Relaxed surfaces of MnVLiO4 (Cmcm)

Miller indices refer to the conventional cell with roughly a = 5.8 Å, b = 8.7 Å, c = 6.3 Å. A slab's termination, or an adsorbate's site, needn't be the most stable one. Unless it was free, the lattice is the bulk crystal's, which may come from another functional.

A (010) slab (4 Li, 4 Mn, 16 O and 4 V atoms), relaxed in r2SCAN+U:
28
Lattice="5.781 0 0 0 6.3019 0 0 0 23.3395" pbc="T T F"
O 2.903 0.21 6.057
O 2.912 2.942 6.055
Li 3.132 4.727 6.417
V 2.889 1.576 6.969
O 1.451 1.58 8.086
O 4.311 1.574 8.104
O 4.298 4.726 8.303
Mn 5.768 0.064 8.437
Mn 5.765 3.09 8.438
O 1.386 4.729 8.399
V 2.866 4.728 9.334
Li 2.878 1.577 9.577
O 2.889 3.355 10.334
O 2.89 6.1 10.334
O 5.766 0.204 10.508
O 5.768 2.95 10.508
Li 5.777 4.728 11.263
V 5.777 1.577 11.506
Mn 2.888 3.214 12.407
Mn 2.884 6.242 12.407
O 1.457 1.575 12.481
O 4.335 1.579 12.512
O 1.423 4.724 12.746
O 4.343 4.732 12.746
V 5.773 4.728 13.872
Li 5.709 1.576 14.404
O 5.764 3.363 14.787
O 5.775 6.091 14.788

A (010) slab with OH added as an adsorbate (1 H, 4 Li, 4 Mn, 17 O and 4 V atoms, net moment 1 μB), relaxed in r2SCAN+U with the first 10 atoms held:
30
Lattice="5.781 0 0 0 6.3019 0 0 0 23.3395" pbc="T T F"
O 2.903 0.21 6.057
O 2.912 2.942 6.055
Li 3.132 4.727 6.417
V 2.889 1.576 6.969
O 1.451 1.58 8.086
O 4.311 1.574 8.104
O 4.298 4.726 8.303
Mn 5.768 0.064 8.437
Mn 5.765 3.09 8.438
O 1.386 4.729 8.399
V 2.866 4.714 9.348
Li 2.879 1.511 9.62
O 2.911 3.318 10.28
O 5.721 0.18 10.459
O 0.026 2.942 10.462
O 2.868 6.024 10.474
Li 5.728 4.714 11.214
V 0.044 1.557 11.441
O 1.609 1.462 12.254
O 4.409 1.631 12.426
Mn 2.863 3.175 12.376
Mn 2.86 6.231 12.481
O 4.233 4.798 12.635
O 1.304 4.565 12.709
V 5.652 4.635 13.817
O 2.959 0.32 14.267
Li 4.747 1.326 14.556
H 2.072 0.271 14.662
O 5.441 3.24 14.662
O 0.028 5.992 14.738

A (010) slab with O added as an adsorbate (4 Li, 4 Mn, 17 O and 4 V atoms, net moment 1.4 μB), relaxed in r2SCAN+U with the first 10 atoms held:
29
Lattice="5.781 0 0 0 6.3019 0 0 0 23.3395" pbc="T T F"
O 2.903 0.21 6.057
O 2.912 2.942 6.055
Li 3.132 4.727 6.417
V 2.889 1.576 6.969
O 1.451 1.58 8.086
O 4.311 1.574 8.104
O 4.298 4.726 8.303
Mn 5.768 0.064 8.437
Mn 5.765 3.09 8.438
O 1.386 4.729 8.399
V 2.879 4.722 9.364
Li 2.882 1.583 9.687
O 2.782 6.077 10.274
O 0.103 3.013 10.45
O 2.877 3.382 10.426
O 5.622 0.267 10.505
Li 0.524 4.838 10.975
V 0.024 1.663 11.488
O 1.52 1.489 12.396
O 4.501 1.978 12.549
Mn 2.793 3.155 12.512
O 1.067 4.583 12.773
O 3.751 4.877 13.287
Mn 2.107 6.191 13.626
V 5.435 4.742 13.91
O 3.023 0.927 14.543
Li 4.895 1.583 14.549
O 0.317 6.203 14.566
O 5.485 3.493 14.94

A (010) slab with O added as an adsorbate (4 Li, 4 Mn, 17 O and 4 V atoms), relaxed in r2SCAN+U with the first 10 atoms held:
29
Lattice="5.781 0 0 0 6.3019 0 0 0 23.3395" pbc="T T F"
O 2.903 0.21 6.057
O 2.912 2.942 6.055
Li 3.132 4.727 6.417
V 2.889 1.576 6.969
O 1.451 1.58 8.086
O 4.311 1.574 8.104
O 4.298 4.726 8.303
Mn 5.768 0.064 8.437
Mn 5.765 3.09 8.438
O 1.386 4.729 8.399
V 2.88 4.702 9.35
Li 2.875 1.537 9.649
O 2.755 6.032 10.321
O 0.082 3.028 10.45
O 2.87 3.347 10.408
O 5.645 0.307 10.587
Li 0.683 4.869 10.912
V 0.02 1.729 11.505
O 1.58 1.599 12.374
O 4.434 2.102 12.532
Mn 2.781 3.128 12.518
O 1.211 4.34 12.692
O 3.762 4.682 13.118
Mn 2.25 6.104 13.446
V 5.489 4.563 13.778
O 0.221 6.069 14.326
O 3.054 0.787 14.531
Li 4.809 1.43 14.582
O 5.517 3.428 14.919

A (010) slab with O added as an adsorbate (4 Li, 4 Mn, 17 O and 4 V atoms, net moment 2 μB), relaxed in r2SCAN+U with the first 10 atoms held:
29
Lattice="5.781 0 0 0 6.3019 0 0 0 23.3395" pbc="T T F"
O 2.903 0.21 6.057
O 2.912 2.942 6.055
Li 3.132 4.727 6.417
V 2.889 1.576 6.969
O 1.451 1.58 8.086
O 4.311 1.574 8.104
O 4.298 4.726 8.303
Mn 5.768 0.064 8.437
Mn 5.765 3.09 8.438
O 1.386 4.729 8.399
V 2.867 4.72 9.352
Li 2.873 1.521 9.628
O 2.89 3.325 10.314
O 5.776 0.204 10.448
O 2.879 6.034 10.415
O 0.001 2.939 10.533
Li 0.027 4.756 11.165
V 0.012 1.529 11.475
O 1.563 1.458 12.31
O 4.25 1.459 12.347
Mn 2.881 3.21 12.376
O 4.28 4.876 12.633
Mn 2.883 6.288 12.629
O 1.486 4.842 12.719
V 5.723 4.674 13.785
O 2.989 0.333 14.24
O 5.562 3.148 14.384
Li 4.735 1.251 14.649
O 5.661 5.836 14.907

A (010) slab with O added as an adsorbate (4 Li, 4 Mn, 17 O and 4 V atoms), relaxed in r2SCAN+U with the first 10 atoms held:
29
Lattice="5.781 0 0 0 6.3019 0 0 0 23.3395" pbc="T T F"
O 2.903 0.21 6.057
O 2.912 2.942 6.055
Li 3.132 4.727 6.417
V 2.889 1.576 6.969
O 1.451 1.58 8.086
O 4.311 1.574 8.104
O 4.298 4.726 8.303
Mn 5.768 0.064 8.437
Mn 5.765 3.09 8.438
O 1.386 4.729 8.399
V 2.865 4.706 9.358
Li 2.879 1.502 9.635
O 2.89 3.309 10.307
O 0.015 2.958 10.441
O 5.761 0.203 10.51
O 2.881 6.004 10.455
Li 5.772 4.71 11.232
V 0.007 1.614 11.442
O 1.573 1.617 12.286
O 4.239 1.701 12.271
Mn 2.833 3.106 12.422
Mn 2.923 6.242 12.602
O 1.392 4.348 12.75
O 4.191 4.49 12.689
V 5.659 4.297 13.865
O 3.067 0.324 14.217
O 5.476 2.895 14.681
O 5.684 5.591 14.835
Li 4.722 0.998 14.886

A (010) slab with O2H added as an adsorbate (1 H, 4 Li, 4 Mn, 18 O and 4 V atoms, net moment 1 μB), relaxed in r2SCAN+U with the first 10 atoms held:
31
Lattice="5.781 0 0 0 6.3019 0 0 0 23.3395" pbc="T T F"
O 2.903 0.21 6.057
O 2.912 2.942 6.055
Li 3.132 4.727 6.417
V 2.889 1.576 6.969
O 1.451 1.58 8.086
O 4.311 1.574 8.104
O 4.298 4.726 8.303
Mn 5.768 0.064 8.437
Mn 5.765 3.09 8.438
O 1.386 4.729 8.399
V 2.861 4.732 9.359
Li 2.902 1.567 9.643
O 5.745 0.171 10.447
O 0.065 2.978 10.447
O 2.86 6.063 10.358
O 2.866 3.375 10.451
Li 0.055 4.736 11.244
V 5.737 1.577 11.393
O 4.137 1.687 12.126
O 1.343 1.502 12.399
Mn 2.857 3.097 12.378
Mn 2.888 6.299 12.73
O 1.563 4.502 12.804
O 4.474 4.772 12.768
V 0.051 4.54 13.883
O 3.003 2.535 14.311
O 3.304 1.129 14.513
H 3.891 2.943 14.592
O 5.459 3.151 14.749
O 0.171 5.848 14.851
Li 5.248 1.246 14.986

A (010) slab with O2H added as an adsorbate (1 H, 4 Li, 4 Mn, 18 O and 4 V atoms, net moment 1 μB), relaxed in r2SCAN+U with the first 10 atoms held:
31
Lattice="5.781 0 0 0 6.3019 0 0 0 23.3395" pbc="T T F"
O 2.903 0.21 6.057
O 2.912 2.942 6.055
Li 3.132 4.727 6.417
V 2.889 1.576 6.969
O 1.451 1.58 8.086
O 4.311 1.574 8.104
O 4.298 4.726 8.303
Mn 5.768 0.064 8.437
Mn 5.765 3.09 8.438
O 1.386 4.729 8.399
V 2.867 4.713 9.353
Li 2.866 1.532 9.63
O 2.912 3.338 10.317
O 5.698 0.184 10.449
O 0.019 2.972 10.458
O 2.889 6.032 10.472
Li 5.705 4.733 11.232
V 0.041 1.57 11.414
O 1.626 1.474 12.179
O 4.442 1.641 12.435
Mn 2.856 3.197 12.46
Mn 2.862 6.283 12.463
O 1.315 4.676 12.705
O 4.212 4.813 12.748
V 5.705 4.67 13.852
O 2.944 0.479 14.282
O 2.683 1.878 14.516
Li 4.831 1.411 14.558
O 5.699 3.218 14.664
H 1.752 1.904 14.813
O 5.759 6.005 14.798

A (010) slab with O2H added as an adsorbate (1 H, 4 Li, 4 Mn, 18 O and 4 V atoms, net moment 1 μB), relaxed in r2SCAN+U with the first 10 atoms held:
31
Lattice="5.781 0 0 0 6.3019 0 0 0 23.3395" pbc="T T F"
O 2.903 0.21 6.057
O 2.912 2.942 6.055
Li 3.132 4.727 6.417
V 2.889 1.576 6.969
O 1.451 1.58 8.086
O 4.311 1.574 8.104
O 4.298 4.726 8.303
Mn 5.768 0.064 8.437
Mn 5.765 3.09 8.438
O 1.386 4.729 8.399
V 2.867 4.712 9.353
Li 2.872 1.533 9.626
O 2.916 3.339 10.317
O 5.698 0.187 10.451
O 0.02 2.972 10.457
O 2.885 6.033 10.469
Li 5.712 4.733 11.232
V 0.042 1.573 11.416
O 1.621 1.465 12.192
O 4.443 1.656 12.436
Mn 2.855 3.19 12.466
Mn 2.862 6.274 12.458
O 1.313 4.664 12.706
O 4.216 4.821 12.744
V 5.702 4.687 13.853
O 2.971 0.447 14.281
O 2.687 1.836 14.545
Li 4.833 1.439 14.55
O 5.67 3.25 14.685
O 5.77 6.036 14.779
H 1.766 1.824 14.864

A (010) slab with O2H added as an adsorbate (1 H, 4 Li, 4 Mn, 18 O and 4 V atoms, net moment 1 μB), relaxed in r2SCAN+U with the first 10 atoms held:
31
Lattice="5.781 0 0 0 6.3019 0 0 0 23.3395" pbc="T T F"
O 2.903 0.21 6.057
O 2.912 2.942 6.055
Li 3.132 4.727 6.417
V 2.889 1.576 6.969
O 1.451 1.58 8.086
O 4.311 1.574 8.104
O 4.298 4.726 8.303
Mn 5.768 0.064 8.437
Mn 5.765 3.09 8.438
O 1.386 4.729 8.399
V 2.867 4.714 9.346
Li 2.873 1.523 9.615
O 2.913 3.326 10.295
O 5.713 0.192 10.467
O 0.018 2.951 10.466
O 2.877 6.033 10.452
Li 5.738 4.721 11.22
V 0.041 1.569 11.449
O 1.609 1.477 12.245
Mn 2.87 3.186 12.396
O 4.411 1.648 12.456
Mn 2.876 6.235 12.467
O 1.324 4.596 12.695
O 4.268 4.795 12.679
V 5.705 4.675 13.829
O 3.068 0.182 14.309
Li 4.799 1.405 14.523
O 5.535 3.282 14.68
O 0.062 6.063 14.74
O 2.316 1.237 14.868
H 1.445 0.784 15.01
